Relaxed crystal structures

Ba4Dy2Cu6NiO15 (Amm2), relaxed in r2SCAN:
{"group": "Amm2", "cell": {"a": 3.869, "b": 3.845, "c": 50.012}, "sites": [["Ba", "2a", 0, 0, 0], ["Ba", "2a", 0, 0, 0.0833], ["Ba", "2a", 0, 0, 0.2294], ["Ba", "2a", 0, 0, 0.8538], ["Dy", "2a", 0, 0, 0.1564], ["Dy", "2a", 0, 0, 0.9268], ["Cu", "2b", 0.5, 0, 0.3115], ["Cu", "2b", 0.5, 0, 0.3939], ["Cu", "2b", 0.5, 0, 0.4599], ["Cu", "2b", 0.5, 0, 0.5426], ["Cu", "2b", 0.5, 0, 0.6892], ["Cu", "2b", 0.5, 0, 0.7714], ["Ni", "2b", 0.5, 0, 0.6203], ["O", "2a", 0, 0, 0.3978], ["O", "2a", 0, 0, 0.4547], ["O", "2a", 0, 0, 0.5428], ["O", "2a", 0, 0, 0.6284], ["O", "2a", 0, 0, 0.685], ["O", "2b", 0.5, 0, 0.1279], ["O", "2b", 0.5, 0, 0.1843], ["O", "2b", 0.5, 0, 0.274], ["O", "2b", 0.5, 0, 0.3478], ["O", "2b", 0.5, 0, 0.5057], ["O", "2b", 0.5, 0, 0.5808], ["O", "2b", 0.5, 0, 0.735], ["O", "2b", 0.5, 0, 0.8088], ["O", "2b", 0.5, 0, 0.8986], ["O", "2b", 0.5, 0, 0.9553]]}

Ba4Dy2Cu6NiO15 (Cmmm), relaxed in r2SCAN:
{"group": "Cmmm", "cell": {"a": 3.865, "b": 50.245, "c": 3.845}, "sites": [["Ba", "4j", 0, 0.4575, 0.5], ["Ba", "4j", 0, 0.3119, 0.5], ["Dy", "4j", 0, 0.3846, 0.5], ["Ni", "2a", 0, 0, 0], ["Cu", "4i", 0, 0.0835, 0], ["Cu", "4i", 0, 0.148, 0], ["Cu", "4i", 0, 0.2301, 0], ["O", "2b", 0.5, 0, 0], ["O", "4i", 0, 0.0353, 0], ["O", "4j", 0, 0.0868, 0.5], ["O", "4i", 0, 0.4127, 0], ["O", "4j", 0, 0.1436, 0.5], ["O", "4i", 0, 0.3562, 0], ["O", "4i", 0, 0.1939, 0], ["O", "4i", 0, 0.2673, 0]]}
